Relaxed structures from a DFT study of the 180° domain wall on (10-10) in wurtzite Al0.796La0.204N

They can include metastable forms and reference structures, such as a clean host or a free molecule. Learned potentials proposed many of the starting structures, and made any amorphous part.

The alloy with the wall at one place (Al86La22N108), relaxed in r2SCAN+rVV10:
216
Lattice="10.4564 0 0 0 9.8396 0 0.0526 1.4865 25.5177" pbc="T T T"
N 2.939 2.88 0.677
Al 4.802 2.576 0.839
N 8.173 2.853 0.759
N 2.826 8.6 0.819
N 7.932 8.732 0.783
Al 10.024 2.572 0.922
Al 5.015 5.664 0.94
Al 4.776 8.87 0.911
La 10.299 8.703 0.996
Al 10.239 5.617 1.112
N 3.153 5.737 1.187
N 8.337 5.817 1.222
N 4.968 0.842 1.718
La 2.283 0.904 1.719
La 7.449 0.833 1.85
N 5.635 4.054 1.843
Al 2.302 4.22 1.794
N 5.56 7.27 1.796
N 10.284 0.998 1.925
N 0.39 4.016 1.851
Al 7.591 4.239 1.863
Al 7.498 7.304 1.926
Al 2.446 7.171 2.068
N 0.595 6.89 2.26
N 2.959 4.259 3.522
Al 4.769 0.689 3.622
Al 4.834 4.135 3.622
N 8.277 4.296 3.615
Al 4.995 7.258 3.607
Al 10.145 4.085 3.698
Al 10.073 0.759 3.816
N 8.258 7.277 3.796
N 2.962 0.42 3.869
Al 10.208 7.17 3.928
N 8.296 0.513 4.011
N 3.054 7.293 3.958
N 5.806 8.958 4.083
N 0.009 2.439 4.524
N 4.984 2.454 4.591
Al 2.358 5.61 4.636
N 5.642 5.669 4.633
Al 7.595 5.701 4.636
Al 7.653 8.817 4.665
La 7.441 2.461 4.808
N 0.278 8.856 4.795
Al 2.2 8.862 4.771
La 2.391 2.462 4.873
N 0.383 5.622 4.896
N 3.171 5.048 6.311
La 5.047 8.735 6.266
Al 5.019 5.386 6.509
N 8.121 5.48 6.548
Al 4.838 2.409 6.593
N 2.766 9.042 6.563
Al 10.05 5.639 6.7
N 8.018 8.77 6.669
Al 10.023 8.752 6.749
La 10.32 2.337 6.927
N 5.768 0.899 6.957
N 8.141 2.399 6.971
N 3.027 2.2 7.236
Al 7.521 0.716 7.454
N 5.559 3.888 7.524
La 2.309 6.967 7.486
Al 7.454 3.975 7.609
N 5.489 6.846 7.633
Al 7.509 7.011 7.567
Al 2.282 0.525 7.709
Al 2.485 3.94 7.703
N 0.609 4.432 7.698
N 10.338 7.196 7.759
N 0.411 10.07 7.788
La 5.106 0.646 9.233
N 7.5 0.867 9.292
N 7.482 6.835 9.44
N 7.551 3.928 9.471
Al 5.613 3.978 9.531
Al 0.488 4.096 9.538
Al 5.57 6.947 9.549
N 2.421 4.038 9.587
Al 0.541 10.364 9.603
N 2.51 0.581 9.69
Al 0.355 7.167 9.69
N 2.262 7.077 9.794
N 10.179 2.316 9.897
Al 8.228 2.332 10.126
Al 3.032 2.473 10.408
Al 8.183 5.391 10.393
La 8.144 8.86 10.363
N 4.946 2.531 10.512
N 4.891 5.468 10.455
N 4.929 8.482 10.531
Al 3.004 5.532 10.58
N 10.168 5.548 10.592
Al 2.952 8.634 10.572
N 0.046 8.846 10.621
N 2.375 2.601 12.071
N 7.369 5.203 12.091
N 7.779 2.232 12.177
Al 5.719 2.306 12.238
La 0.12 2.217 12.274
Al 5.509 5.425 12.268
N 2.402 8.628 12.328
Al 0.512 5.547 12.428
N 2.452 5.516 12.438
Al 5.526 8.771 12.355
Al 0.513 8.69 12.465
N 7.365 8.965 12.552
N 4.997 3.809 13.223
Al 3.035 3.888 13.201
Al 8.123 3.878 13.178
N 4.993 7.114 13.214
N 5.224 10.534 13.165
La 8.244 6.991 13.264
N 0.129 7.116 13.349
Al 3.008 7.151 13.29
Al 8.059 10.489 13.324
N 10.002 4.193 13.373
La 2.946 10.616 13.367
N 10.065 10.058 13.54
N 2.176 3.439 14.869
Al 5.63 3.845 15.012
N 7.614 3.942 15.028
Al 5.473 7.094 15.036
N 7.422 0.982 15.059
Al 0.312 3.784 15.078
N 2.446 7.405 15.099
Al 5.576 10.588 15.075
Al 0.563 7.224 15.176
Al 0.306 10.321 15.321
N 7.346 6.801 15.4
N 2.166 10.424 15.555
N 5.012 5.422 15.725
N 4.966 8.907 15.933
N 10.089 2.175 16.048
N 4.835 2.29 16.015
Al 8.139 2.42 15.986
Al 8.45 5.401 16.017
N 10.451 5.491 16
Al 2.895 2.176 16.135
Al 2.98 8.865 16.149
La 2.798 5.363 16.227
La 7.998 8.805 16.151
N 10.4 8.67 16.269
N 7.306 2.667 17.704
La 5.92 5.689 17.802
Al 0.45 2.163 17.859
Al 5.426 2.352 17.901
N 8.393 5.512 17.898
Al 5.137 8.876 17.919
N 2.384 2.323 17.973
Al 0.192 5.374 17.966
Al 0.673 8.875 17.999
N 2.52 8.94 18.01
N 6.959 8.578 18.235
N 2.086 5.32 18.454
N 10.113 3.632 18.624
N 4.416 7.239 18.551
Al 8.289 3.872 18.793
N 10.455 10.409 18.884
Al 2.96 10.561 18.928
N 4.93 10.564 18.946
La 8.023 10.623 18.876
Al 3.041 3.813 19.041
N 4.915 3.786 18.998
Al 2.559 7.135 19.005
N 0.465 7.257 19.052
La 8.609 7.362 19.268
N 7.664 3.899 20.689
La 5.371 7.327 20.701
Al 5.532 3.819 20.819
La 0.405 3.964 20.799
Al 0.401 10.455 20.783
N 2.345 10.577 20.759
N 2.701 3.763 20.86
Al 5.506 10.583 20.91
N 2.508 7.216 21.038
Al 0.575 7.272 21.019
N 7.418 10.537 21.047
N 7.636 7.255 21.354
Al 3.081 5.384 21.722
N 10.172 8.863 21.654
Al 2.918 9.045 21.723
N 10.055 2.028 21.797
Al 3.091 2.225 21.806
N 5.019 2.282 21.836
N 4.94 5.314 21.832
Al 8.166 5.514 21.794
Al 8.149 2.26 21.855
N 10.063 5.888 21.937
Al 8.186 8.989 21.871
N 4.767 9.181 21.931
N 2.203 5.219 23.338
N 7.474 5.148 23.428
N 2.18 9.211 23.396
Al 0.357 8.957 23.49
N 7.435 9.182 23.517
Al 0.355 2.218 23.57
Al 5.649 5.38 23.566
Al 0.387 5.518 23.643
Al 5.605 9.002 23.634
N 2.342 2.263 23.665
Al 5.627 2.277 23.668
N 7.553 2.304 23.714
N 10.073 10.474 24.251
Al 3.018 3.913 24.365
N 10.216 3.868 24.443
La 2.849 7.224 24.433
La 8.095 7.169 24.422
Al 3.004 10.489 24.439
N 4.968 3.866 24.47
Al 8.266 3.885 24.455
N 5.392 7.166 24.511
N 4.932 10.527 24.544
Al 8.173 10.537 24.455
N 0.202 7.258 24.662

The alloy with the wall at one place (Al86La22N108), relaxed in r2SCAN+rVV10:
216
Lattice="10.4564 0 0 0 9.8396 0 0.0526 1.4865 25.5177" pbc="T T T"
N 2.957 2.849 0.711
N 8.176 2.845 0.735
N 7.953 8.632 0.727
N 2.831 8.55 0.827
Al 4.807 2.538 0.903
Al 10.028 2.55 0.911
Al 5.027 5.63 1.015
La 10.319 8.669 0.974
Al 4.762 8.822 0.957
Al 10.243 5.578 1.117
N 3.168 5.692 1.248
N 8.336 5.774 1.224
La 7.453 0.766 1.718
La 2.269 0.87 1.72
N 4.972 0.797 1.788
Al 2.31 4.175 1.843
N 10.281 0.976 1.895
N 0.395 3.979 1.861
N 5.636 4.001 1.936
Al 7.593 4.21 1.868
N 5.56 7.252 1.87
Al 7.502 7.258 1.935
Al 2.434 7.134 2.095
N 0.578 6.859 2.249
N 2.934 4.193 3.587
N 8.281 4.299 3.616
Al 4.725 0.621 3.687
Al 4.795 4.088 3.729
Al 10.138 4.051 3.7
Al 4.956 7.232 3.691
Al 10.04 0.703 3.779
N 8.21 7.245 3.804
N 2.908 0.384 3.86
N 8.256 0.408 3.874
Al 10.167 7.136 3.901
N 3.014 7.255 3.966
N 5.708 8.915 4.243
N 10.402 2.383 4.54
La 7.388 2.394 4.587
Al 2.336 5.583 4.673
N 5.602 5.633 4.698
Al 7.558 5.674 4.655
N 0.238 8.828 4.726
Al 7.572 8.787 4.659
N 4.946 2.361 4.76
Al 2.17 8.821 4.777
La 2.359 2.375 4.945
N 0.354 5.579 4.864
N 3.12 5.136 6.368
N 8.085 5.494 6.533
La 5.018 8.765 6.469
Al 4.979 5.426 6.586
Al 10.011 5.65 6.625
N 7.929 8.831 6.644
Al 9.934 8.817 6.598
N 2.691 9.047 6.575
Al 4.855 2.361 6.782
N 7.823 2.412 6.761
La 10.072 2.462 6.9
N 2.944 2.211 7.277
N 5.645 0.847 7.525
Al 7.489 0.764 7.543
N 5.491 3.947 7.632
Al 7.376 4.004 7.577
La 2.153 6.995 7.557
Al 7.564 7.041 7.606
N 10.257 7.256 7.576
N 0.246 10.186 7.597
Al 2.096 0.548 7.683
Al 2.405 3.976 7.713
N 0.547 4.482 7.738
N 5.577 6.851 7.79
N 8.341 1.028 9.231
N 8.192 3.976 9.294
Al 10.39 0.656 9.405
Al 10.169 4.163 9.442
N 8.148 6.901 9.419
N 2.964 4.116 9.502
Al 4.884 4.051 9.484
Al 10.006 7.121 9.484
La 4.627 0.619 9.575
Al 4.914 7.031 9.626
N 2.251 10.381 9.603
N 2.953 7.182 9.724
N 0.337 2.469 9.992
Al 2.185 2.474 10.245
Al 7.481 2.455 10.194
Al 7.499 5.388 10.3
N 5.588 2.565 10.363
La 7.739 9.007 10.383
Al 2.292 5.598 10.527
N 0.358 5.653 10.452
Al 2.039 8.707 10.499
N 0.045 8.786 10.527
N 5.538 5.505 10.56
N 5.469 8.512 10.619
N 2.981 2.6 11.954
N 8.325 5.108 11.993
N 7.672 2.26 12.102
Al 4.934 2.495 12.133
N 2.804 8.609 12.166
La 9.986 2.075 12.269
Al 10.164 5.487 12.263
Al 4.685 8.632 12.282
N 2.818 5.546 12.393
Al 4.73 5.524 12.373
Al 10.138 8.799 12.553
N 8.294 9.249 12.695
La 7.478 7.063 12.909
Al 7.415 3.855 13.038
Al 7.166 0.822 13.14
Al 2.225 3.901 13.103
N 5.223 10.474 13.069
N 0.34 4.036 13.224
N 5.492 3.958 13.177
N 0.141 7.105 13.236
Al 2.211 7.189 13.178
N 5.137 7.147 13.287
La 2.648 10.575 13.412
N 0.34 10.152 13.597
N 2.242 3.405 14.95
N 7.706 3.995 14.945
N 7.224 1.161 14.955
N 2.294 7.51 15.028
Al 0.364 3.747 15.09
Al 5.687 3.877 15.06
Al 5.496 7.159 15.112
N 7.424 6.911 15.201
Al 0.43 7.241 15.175
Al 5.422 10.623 15.155
Al 0.474 10.348 15.428
N 5.065 5.462 15.745
N 2.306 10.465 15.723
La 8.109 8.999 15.793
Al 8.128 2.473 15.929
Al 8.419 5.485 15.916
La 2.816 5.437 16.025
N 10.445 5.5 15.978
N 4.936 8.903 15.955
N 10.086 2.151 16.058
N 4.857 2.367 16.08
Al 2.971 2.232 16.224
Al 2.993 8.843 16.19
N 10.407 8.708 16.31
N 7.33 2.69 17.662
N 8.198 5.494 17.782
Al 0.505 2.193 17.877
La 5.8 5.54 17.897
Al 5.316 8.926 17.913
N 7.16 8.883 17.925
N 2.413 2.331 18.037
Al 5.48 2.313 17.952
Al 0.373 5.426 17.951
Al 0.69 8.832 18.037
N 2.532 8.849 18.054
N 2.294 5.379 18.34
N 10.171 3.728 18.569
Al 8.321 3.914 18.718
N 4.633 7.347 18.661
N 0.111 10.426 18.898
Al 2.983 10.524 18.942
La 8.158 10.705 18.864
N 0.395 7.16 19.015
Al 2.734 7.152 19.003
La 8.513 7.379 18.992
N 4.956 10.544 18.956
N 4.937 3.694 19.095
Al 3.072 3.811 19.055
N 7.716 3.875 20.664
La 0.379 3.936 20.804
La 5.422 7.283 20.843
Al 0.462 10.436 20.798
N 2.393 10.556 20.782
N 2.675 3.762 20.868
Al 5.585 3.779 20.877
Al 5.539 10.556 20.917
Al 0.546 7.233 20.966
N 2.517 7.188 21.007
N 7.441 10.501 21.03
N 7.733 7.231 21.188
N 10.228 8.844 21.642
Al 3.077 5.364 21.745
Al 8.223 5.517 21.745
Al 2.939 9.013 21.736
N 10.079 1.999 21.797
Al 3.115 2.218 21.81
Al 8.169 2.217 21.847
Al 8.243 8.942 21.8
N 5.045 2.251 21.87
N 4.937 5.255 21.887
N 10.106 5.859 21.966
N 4.783 9.174 21.972
N 7.496 5.139 23.383
N 2.243 5.208 23.382
N 2.212 9.173 23.413
Al 0.391 8.919 23.479
N 7.465 9.121 23.455
Al 0.382 2.193 23.573
Al 5.672 5.337 23.613
N 2.372 2.24 23.681
Al 5.65 2.243 23.697
N 7.58 2.268 23.717
Al 0.422 5.496 23.657
Al 5.635 8.987 23.665
N 10.101 10.439 24.229
N 10.235 3.843 24.438
Al 3.052 3.889 24.395
Al 8.288 3.874 24.423
La 8.124 7.143 24.433
Al 3.031 10.459 24.448
Al 8.206 10.474 24.408
N 5.01 3.826 24.531
La 2.872 7.206 24.49
N 5.421 7.133 24.564
N 4.965 10.499 24.59
N 0.221 7.231 24.677

The alloy with the wall at one place (Al86La22N108), relaxed in r2SCAN+rVV10:
216
Lattice="10.4564 0 0 0 9.8396 0 0.0526 1.4865 25.5177" pbc="T T T"
N 2.936 2.859 0.684
N 8.168 2.839 0.762
N 2.812 8.562 0.811
N 7.922 8.658 0.755
Al 4.79 2.55 0.872
Al 10.018 2.551 0.915
Al 4.75 8.835 0.934
Al 5.005 5.641 0.994
La 10.288 8.664 0.993
Al 10.231 5.582 1.11
N 3.147 5.702 1.217
N 8.326 5.784 1.237
La 2.26 0.88 1.707
N 4.958 0.808 1.76
La 7.437 0.785 1.771
N 0.386 3.985 1.847
Al 2.299 4.184 1.821
N 10.272 0.971 1.89
N 5.623 4.014 1.906
Al 7.581 4.212 1.877
N 5.541 7.258 1.856
Al 7.483 7.267 1.944
Al 2.428 7.142 2.078
N 0.576 6.854 2.246
N 2.942 4.198 3.557
N 8.273 4.285 3.623
Al 4.73 0.628 3.664
Al 4.805 4.096 3.7
Al 10.138 4.054 3.682
Al 4.955 7.241 3.681
N 2.916 0.389 3.842
Al 10.046 0.706 3.775
N 8.213 7.25 3.807
N 8.262 0.432 3.919
Al 10.172 7.135 3.898
N 3.014 7.259 3.953
N 5.718 8.926 4.225
N 10.435 2.388 4.499
Al 2.345 5.581 4.649
N 4.958 2.376 4.729
La 7.403 2.404 4.676
N 5.612 5.639 4.678
Al 7.563 5.673 4.655
N 0.243 8.83 4.715
Al 7.581 8.791 4.672
Al 2.175 8.829 4.761
La 2.383 2.383 4.921
N 0.359 5.574 4.857
N 3.144 5.116 6.335
N 8.096 5.482 6.538
La 5.031 8.793 6.46
Al 5.003 5.426 6.566
Al 10.019 5.655 6.622
Al 9.934 8.811 6.595
N 2.693 9.066 6.555
N 7.938 8.816 6.652
Al 4.857 2.384 6.751
N 7.938 2.41 6.841
La 10.164 2.475 6.847
N 2.956 2.208 7.268
N 5.703 0.889 7.448
La 2.171 6.994 7.507
Al 7.545 0.755 7.585
N 5.528 3.947 7.617
Al 7.423 3.995 7.626
Al 7.562 7.032 7.605
N 10.283 7.256 7.568
N 0.222 10.186 7.597
Al 2.079 0.541 7.678
Al 2.433 3.987 7.694
N 0.572 4.503 7.737
N 5.571 6.86 7.755
N 8.323 0.966 9.32
Al 10.321 0.635 9.403
N 8.216 3.966 9.364
Al 10.183 4.17 9.424
N 8.17 6.87 9.402
La 4.632 0.73 9.485
N 3.001 4.126 9.468
Al 4.926 4.076 9.481
Al 10.02 7.122 9.479
Al 4.886 7.062 9.576
N 2.267 10.382 9.575
N 2.928 7.173 9.679
N 0.362 2.466 9.943
Al 7.501 2.423 10.239
Al 2.214 2.471 10.184
N 5.648 2.602 10.377
Al 7.539 5.4 10.369
N 0.371 5.633 10.475
Al 2.306 5.598 10.495
N 5.567 5.553 10.523
N 5.356 8.612 10.491
Al 2.054 8.718 10.454
N 0.044 8.764 10.512
La 7.657 8.901 10.456
N 3.074 2.608 11.859
N 8.382 5.095 12.078
N 2.813 8.653 12.123
N 7.69 2.192 12.184
La 10.002 2.252 12.187
Al 5.047 2.473 12.154
Al 4.708 8.715 12.217
Al 10.24 5.513 12.308
N 2.865 5.583 12.345
Al 4.773 5.58 12.294
Al 10.078 8.764 12.501
N 8.195 8.975 12.73
Al 7.475 3.806 13.136
Al 2.392 3.912 13.056
Al 2.205 7.232 13.14
N 5.583 4.013 13.15
N 5.146 7.224 13.182
N 5.312 10.498 13.2
La 2.496 0.789 13.271
N 0.236 7.124 13.268
Al 7.348 10.555 13.295
N 0.531 4.088 13.363
La 7.444 6.855 13.365
N 0.225 10.233 13.42
N 3.045 3.379 14.75
Al 4.882 3.809 14.886
N 8.281 3.909 14.949
Al 4.585 7.358 14.946
N 2.685 7.562 14.934
N 8.211 1.036 14.987
Al 10.245 3.789 15.063
Al 10.295 7.213 15.177
Al 4.858 10.527 15.195
Al 10.108 10.515 15.15
N 8.469 6.965 15.378
N 4.898 5.579 15.531
N 3.039 10.479 15.534
N 5.543 2.337 15.942
Al 7.473 2.464 15.926
La 2.502 5.405 15.874
N 0.409 2.236 15.983
N 5.249 8.828 15.965
Al 2.362 2.209 16.076
N 0.197 8.878 16.147
Al 2.27 8.941 16.111
La 7.611 8.866 16.106
N 0.041 5.438 16.151
Al 8.541 5.351 16.16
La 5.538 5.667 17.721
N 7.451 2.411 17.811
N 7.861 5.272 17.824
Al 0.478 2.242 17.929
Al 5.114 8.864 17.92
N 2.403 2.337 17.994
Al 5.549 2.29 17.953
Al 0.49 5.381 18.026
N 2.392 8.958 18
Al 0.562 8.908 18.058
N 2.345 5.366 18.279
N 6.929 8.407 18.312
N 10.124 3.78 18.621
N 4.375 7.375 18.671
Al 8.234 3.775 18.799
La 8.064 10.384 18.939
N 4.931 10.535 18.916
N 10.466 10.49 18.918
Al 2.961 10.561 18.894
N 4.984 3.704 19.032
Al 3.105 3.798 19.004
N 0.405 7.17 18.987
Al 2.568 7.185 18.974
La 8.478 7.003 19.148
N 7.693 3.874 20.73
La 5.414 7.334 20.719
N 2.361 10.576 20.75
N 2.688 3.779 20.817
Al 5.574 3.808 20.847
Al 0.423 10.46 20.81
La 0.381 3.925 20.861
Al 5.497 10.572 20.925
N 2.452 7.206 21.003
Al 0.522 7.255 20.999
N 7.4 10.521 21.077
N 7.686 7.22 21.322
N 10.184 8.861 21.639
Al 3.074 5.391 21.705
Al 2.907 9.023 21.711
N 10.05 2.004 21.825
Al 3.095 2.236 21.787
N 4.936 5.302 21.841
Al 8.179 5.494 21.826
Al 8.204 8.938 21.845
Al 8.142 2.235 21.869
N 5.017 2.276 21.85
N 4.753 9.17 21.947
N 10.07 5.864 21.952
N 2.213 5.212 23.337
N 7.464 5.141 23.447
N 2.181 9.189 23.391
Al 0.361 8.933 23.486
N 7.433 9.15 23.49
Al 0.356 2.197 23.592
Al 5.639 5.364 23.584
Al 5.602 8.99 23.645
N 2.343 2.253 23.657
Al 5.624 2.26 23.686
N 7.552 2.282 23.734
Al 0.396 5.511 23.654
N 10.073 10.446 24.248
Al 3.023 3.902 24.369
N 10.213 3.855 24.439
La 8.08 7.162 24.448
Al 3.003 10.472 24.431
Al 8.174 10.497 24.438
N 4.973 3.847 24.496
Al 8.262 3.873 24.458
La 2.852 7.214 24.46
N 5.389 7.151 24.549
N 4.932 10.51 24.564
N 0.196 7.239 24.664
